Relaxed surfaces of AuLa5Te4 (I4/mmm)

Miller indices refer to the conventional cell with roughly a = 4.6 Å, c = 32.2 Å. A slab's termination, or an adsorbate's site, needn't be the most stable one. Unless it was free, the lattice is the bulk crystal's, which may come from another functional.

A (001) slab (1 Au, 5 La and 4 Te atoms), relaxed in r2SCAN:
10
Lattice="4.5619 0 0 0 4.5619 0 0 0 28.6048" pbc="T T F"
Te 2.281 2.281 7.675
La 0 0 8.048
La 2.281 2.281 11.034
Te 0 0 11.147
La 0 0 14.302
Au 2.281 2.281 14.302
Te 0 0 17.458
La 2.281 2.281 17.57
La 0 0 20.557
Te 2.281 2.281 20.93

A (110) slab (4 Au, 20 La and 16 Te atoms), relaxed in r2SCAN:
40
Lattice="6.4515 0 0 -3.2257 16.119 0 0 0 25.3172" pbc="T T F"
Te 3.226 3.224 7.585
Te 0 6.396 7.557
Te 3.226 9.723 7.557
Te 0 12.895 7.585
La 0 3.147 8.004
La 3.226 6.485 8.016
La 0 9.634 8.016
La 3.226 12.972 8.004
Au 0 0 8.176
La 3.226 0 8.216
La 0 6.479 10.883
La 3.226 9.64 10.883
La 3.226 3.177 10.974
La 0 12.941 10.974
La 0 0 11.149
Au 3.226 0 11.12
Te 0 3.264 11.118
Te 3.226 12.855 11.118
Te 3.226 6.407 11.163
Te 0 9.712 11.163
Au 0 0 14.197
La 3.226 0 14.169
Te 3.226 3.264 14.199
Te 0 6.407 14.154
Te 3.226 9.712 14.154
Te 0 12.855 14.199
La 0 3.177 14.343
La 3.226 12.941 14.343
La 3.226 6.479 14.434
La 0 9.64 14.434
La 0 0 17.101
Au 3.226 0 17.141
La 3.226 3.147 17.313
La 0 6.485 17.302
La 3.226 9.634 17.302
La 0 12.972 17.313
Te 0 3.224 17.732
Te 3.226 12.895 17.732
Te 3.226 6.396 17.76
Te 0 9.723 17.76

A (112) slab (4 Au, 20 La and 16 Te atoms), relaxed in r2SCAN:
40
Lattice="6.4515 0 0 0 16.4386 0 0 0 27.6732" pbc="T T F"
Te 3.226 9.632 7.61
La 0 9.816 7.994
Te 0 12.888 8.196
La 3.226 12.731 8.634
Te 0 2.554 9.503
Au 3.226 15.743 9.454
La 0 15.78 9.552
La 3.226 2.369 9.966
Te 3.226 5.591 10.228
La 0 5.569 10.593
La 3.226 8.816 10.79
Te 0 8.799 10.942
La 0 12.019 11.491
Te 3.226 11.939 11.653
Au 0 15.143 12.356
La 3.226 15.13 12.374
La 0 1.875 12.847
Te 3.226 1.879 13.036
La 3.226 5.045 13.532
Te 0 5.021 13.667
Te 3.226 8.253 14.006
La 0 8.229 14.141
Te 0 11.395 14.637
La 3.226 11.399 14.827
La 0 14.582 15.299
Au 3.226 14.569 15.317
Te 0 1.335 16.02
La 3.226 1.255 16.183
Te 3.226 4.474 16.731
La 0 4.458 16.883
La 3.226 7.704 17.08
Te 0 7.683 17.445
La 0 10.904 17.707
La 3.226 13.933 18.121
Te 3.226 10.72 18.17
Au 0 13.969 18.22
La 0 0.543 19.039
Te 3.226 0.386 19.477
La 3.226 3.458 19.679
Te 0 3.641 20.063
